Relaxed structures from a DFT study of TiCl4 adsorbed on bare diamond(100), with symmetric dimers (2×1)

They can include metastable forms and reference structures, such as a clean host or a free molecule. Learned potentials proposed many of the starting structures, and made any amorphous part.

A slab (C128Cl4H16Ti), relaxed in r2SCAN+rVV10 with the first 64 atoms held:
149
Lattice="10.0616 0 0 0 10.0616 0 0 0 28" pbc="T T F"
H 0.001 0.067 5
H 2.516 0.067 5
H 5.032 0.066 5
H 7.547 0.067 5
H 0.001 2.549 5.038
H 2.516 2.549 5.038
H 5.032 2.549 5.038
H 7.547 2.549 5.038
H 0 5.096 5.001
H 2.516 5.096 5.001
H 5.031 5.096 5.001
H 7.546 5.096 5.001
H 0 7.579 5.038
H 2.516 7.579 5.038
H 5.031 7.579 5.038
H 7.546 7.579 5.038
C 0.001 0.481 6.013
C 2.516 0.481 6.013
C 5.032 0.481 6.013
C 7.547 0.481 6.013
C 0.001 2.103 6.038
C 2.516 2.103 6.038
C 5.032 2.103 6.038
C 7.547 2.103 6.038
C 0.001 5.511 6.014
C 2.516 5.511 6.014
C 5.031 5.511 6.014
C 7.547 5.511 6.014
C 0 7.133 6.038
C 2.516 7.133 6.038
C 5.031 7.133 6.038
C 7.547 7.133 6.038
C 1.258 0.115 6.818
C 3.774 0.115 6.818
C 6.289 0.115 6.818
C 8.805 0.115 6.818
C 1.258 5.146 6.818
C 3.774 5.146 6.818
C 6.289 5.146 6.818
C 8.804 5.146 6.818
C 1.258 2.451 6.853
C 3.774 2.451 6.853
C 6.289 2.451 6.853
C 8.805 2.451 6.853
C 1.258 7.481 6.852
C 3.774 7.481 6.853
C 6.289 7.481 6.853
C 8.804 7.481 6.853
C 1.258 3.819 7.641
C 3.774 3.819 7.641
C 6.289 3.819 7.641
C 8.804 3.819 7.641
C 1.258 8.85 7.641
C 3.774 8.85 7.641
C 6.289 8.85 7.641
C 8.804 8.85 7.641
C 1.258 1.255 7.83
C 3.774 1.255 7.829
C 6.289 1.255 7.83
C 8.805 1.255 7.829
C 1.258 6.286 7.829
C 3.774 6.286 7.83
C 6.289 6.286 7.83
C 8.804 6.286 7.83
C 0.001 3.82 8.563
C 2.516 3.821 8.564
C 5.031 3.82 8.563
C 7.547 3.82 8.562
C 5.035 8.85 8.571
C 10.058 8.85 8.57
C 2.516 8.852 8.564
C 7.547 8.852 8.565
C 0.001 1.257 8.681
C 2.516 1.258 8.681
C 5.031 1.257 8.681
C 7.547 1.258 8.68
C 2.516 6.288 8.68
C 5.034 6.29 8.684
C 7.547 6.29 8.68
C 10.06 6.29 8.684
C 0.001 2.565 9.437
C 2.516 2.564 9.437
C 5.031 2.565 9.437
C 7.547 2.564 9.435
C 2.516 7.596 9.435
C 7.547 7.597 9.439
C 5.041 7.593 9.451
C 10.053 7.593 9.451
C -0.001 0.014 9.601
C 2.516 0.015 9.6
C 5.032 0.014 9.601
C 7.547 0.016 9.598
C 0.001 5.043 9.596
C 2.516 5.045 9.598
C 5.031 5.043 9.596
C 7.547 5.042 9.592
C 1.259 2.568 10.274
C 3.773 2.568 10.274
C 6.289 2.569 10.272
C 8.804 2.569 10.272
C 1.258 7.594 10.273
C 3.774 7.594 10.273
C 6.316 7.599 10.298
C 8.777 7.599 10.297
C 1.258 0.014 10.542
C 3.774 0.014 10.542
C 6.291 0.015 10.54
C 8.803 0.015 10.54
C 1.258 5.044 10.54
C 3.774 5.044 10.54
C 6.29 5.042 10.531
C 8.803 5.042 10.531
C 1.258 1.379 11.328
C 3.774 1.379 11.328
C 6.29 1.38 11.325
C 8.804 1.379 11.325
C 6.289 3.709 11.346
C 8.805 3.709 11.346
C 1.256 6.406 11.322
C 3.776 6.406 11.322
C 6.299 6.404 11.313
C 8.794 6.404 11.313
C 1.258 8.739 11.35
C 3.773 8.739 11.35
C 1.258 3.709 11.351
C 3.774 3.709 11.351
C 6.308 8.743 11.356
C 8.786 8.743 11.356
C -0.001 1.857 12.002
C 2.516 1.851 12.012
C 5.033 1.857 12.001
C 7.547 1.856 12.003
C 0 3.231 12.027
C 2.516 3.226 12.023
C 5.032 3.231 12.027
C 7.547 3.23 12.023
C 2.516 6.878 12.007
C 5.038 6.873 12.003
C 10.055 6.873 12.003
C 5.038 8.249 11.996
C 10.055 8.249 11.996
C 2.516 8.252 12.026
C 7.546 6.789 12.091
C 7.547 8.374 12.192
Cl 7.546 6.214 13.822
Ti 7.547 8.763 14.394
Cl 5.797 0 14.455
Cl 9.303 10.054 14.463
Cl 7.536 7.838 16.425
